Relaxed structures: P63mc GaN(11-20) on Pbcn CaNb2O6(100)

1 cell of GaN(11-20) on 1 of CaNb2O6(100), with [0001] along [001]; the film is strained by +4.1% and +0.4% in the plane and −1.3% along its normal. The learned potential PET-MAD placed the film on the substrate, for up to three pairs of terminations. DFT then relaxed up to 6 Å on each side of the interface, with the rest of the substrate held and the rest of the film rigid, and the same atoms of each slab alone.

The interface (6 Ca, 24 Ga, 24 N, 12 Nb and 36 O atoms), relaxed in r2SCAN+rVV10:
102
Lattice="5.2063 0 0 0 5.7365 0 0 0 53.76" pbc="T T F"
Ca 3.979 4.185 6.719
O 3.167 2.338 7.505
O 0.584 3.453 7.642
O 5.064 0.3 7.71
O 2.55 5.35 7.807
Nb 3.648 1.117 8.697
Nb 1.05 4.713 8.809
O 1.937 0.835 9.891
O 4.553 4.96 9.941
O 4.552 2.091 10.117
O 1.954 3.67 10.165
Nb 1.037 1.801 11.307
Nb 3.646 3.944 11.311
O 2.544 2.479 12.299
O 5.147 3.258 12.299
O 0.49 0.541 12.451
O 3.093 5.195 12.451
Ca 3.905 1.287 13.78
Ca 1.302 4.449 13.78
O 2.113 0.541 15.109
O 4.716 5.195 15.109
O 0.059 2.479 15.261
O 2.663 3.258 15.261
Nb 1.562 1.794 16.252
Nb 4.165 3.942 16.252
O 3.25 2.077 17.416
O 0.647 3.659 17.416
O 0.647 0.791 17.634
O 3.25 4.945 17.634
Nb 4.165 1.074 18.798
Nb 1.562 4.662 18.798
O 2.663 0.39 19.79
O 0.059 5.347 19.79
O 4.716 2.327 19.942
O 2.113 3.41 19.942
Ca 1.302 1.581 21.271
Ca 3.905 4.156 21.271
O 3.093 2.327 22.599
O 0.49 3.41 22.599
O 5.147 0.39 22.752
O 2.544 5.347 22.752
Nb 3.642 1.056 23.742
Nb 1.045 4.642 23.746
O 4.55 4.893 24.807
O 1.909 0.779 24.989
O 1.948 3.55 25.073
O 4.561 1.953 25.192
Nb 3.663 3.866 26.181
Nb 1.073 1.787 26.419
O 0.069 3.392 27.1
O 3.119 5.22 27.16
O 2.541 2.557 27.37
O 0.483 0.707 27.835
Ca 1.466 4.522 28.42
Ga 5.104 1.044 29.715
N 3.273 0.708 29.854
N 0.729 2.733 29.914
Ga 2.526 2.353 30.116
N 0.672 5.574 31.242
N 3.282 3.643 31.37
Ga 0.036 3.705 31.379
Ga 2.648 5.511 31.384
Ga 0.042 0.804 32.882
N 3.276 0.796 32.956
N 0.669 2.688 32.962
Ga 2.634 2.674 32.983
Ga 0.038 3.67 34.513
N 3.278 3.685 34.515
N 0.669 5.549 34.479
Ga 2.637 5.559 34.512
Ga 0.037 0.795 36.072
N 3.275 0.812 36.071
N 0.673 2.673 36.072
Ga 2.641 2.691 36.071
Ga 0.037 3.663 37.643
N 3.275 3.681 37.641
N 0.673 5.541 37.643
Ga 2.641 5.559 37.641
Ga 0.037 0.795 39.214
N 3.275 0.812 39.212
N 0.673 2.673 39.214
Ga 2.641 2.691 39.212
Ga 0.037 3.663 40.784
N 3.275 3.681 40.782
N 0.673 5.541 40.784
Ga 2.641 5.559 40.782
Ga 0.037 0.795 42.355
N 3.275 0.812 42.353
N 0.673 2.673 42.355
Ga 2.641 2.691 42.353
Ga 0.033 3.669 43.895
N 3.269 3.67 43.924
N 0.665 5.551 43.924
Ga 2.636 5.552 43.894
Ga 0.038 0.815 45.541
N 3.281 0.813 45.503
N 0.677 2.67 45.503
Ga 2.64 2.668 45.541
Ga 5.127 3.869 46.807
Ga 2.524 5.349 46.806
N 3.314 3.684 47.026
N 0.712 5.534 47.026

The strained slab of P63mc GaN(11-20) alone (24 Ga and 24 N atoms), relaxed in r2SCAN+rVV10:
48
Lattice="5.2063 0 0 0 5.7365 0 0 0 30.24" pbc="T T F"
N 3.323 0.829 6.529
N 0.719 2.67 6.53
Ga 5.136 1.003 6.736
Ga 2.533 2.495 6.736
Ga 0.049 3.688 8.009
N 3.293 3.693 8.047
N 0.69 5.542 8.047
Ga 2.652 5.547 8.009
Ga 0.042 0.807 9.65
N 3.28 0.81 9.63
N 0.676 2.689 9.631
Ga 2.645 2.692 9.649
Ga 0.045 3.669 11.192
N 3.284 3.691 11.197
N 0.681 5.545 11.198
Ga 2.648 5.567 11.191
Ga 0.043 0.802 12.762
N 3.281 0.82 12.761
N 0.679 2.681 12.762
Ga 2.647 2.698 12.761
Ga 0.043 3.671 14.333
N 3.281 3.688 14.331
N 0.679 5.549 14.333
Ga 2.647 5.567 14.331
Ga 0.043 0.802 15.904
N 3.281 0.82 15.902
N 0.679 2.681 15.904
Ga 2.647 2.698 15.902
Ga 0.043 3.671 17.474
N 3.281 3.688 17.472
N 0.679 5.549 17.474
Ga 2.647 5.567 17.472
Ga 0.043 0.802 19.045
N 3.281 0.82 19.043
N 0.679 2.681 19.045
Ga 2.647 2.698 19.043
Ga 0.039 3.677 20.585
N 3.275 3.677 20.614
N 0.671 5.559 20.614
Ga 2.642 5.559 20.584
Ga 0.044 0.823 22.231
N 3.287 0.82 22.193
N 0.683 2.678 22.193
Ga 2.646 2.676 22.231
Ga 5.133 3.876 23.497
Ga 2.53 5.357 23.496
N 3.32 3.692 23.716
N 0.718 5.542 23.716
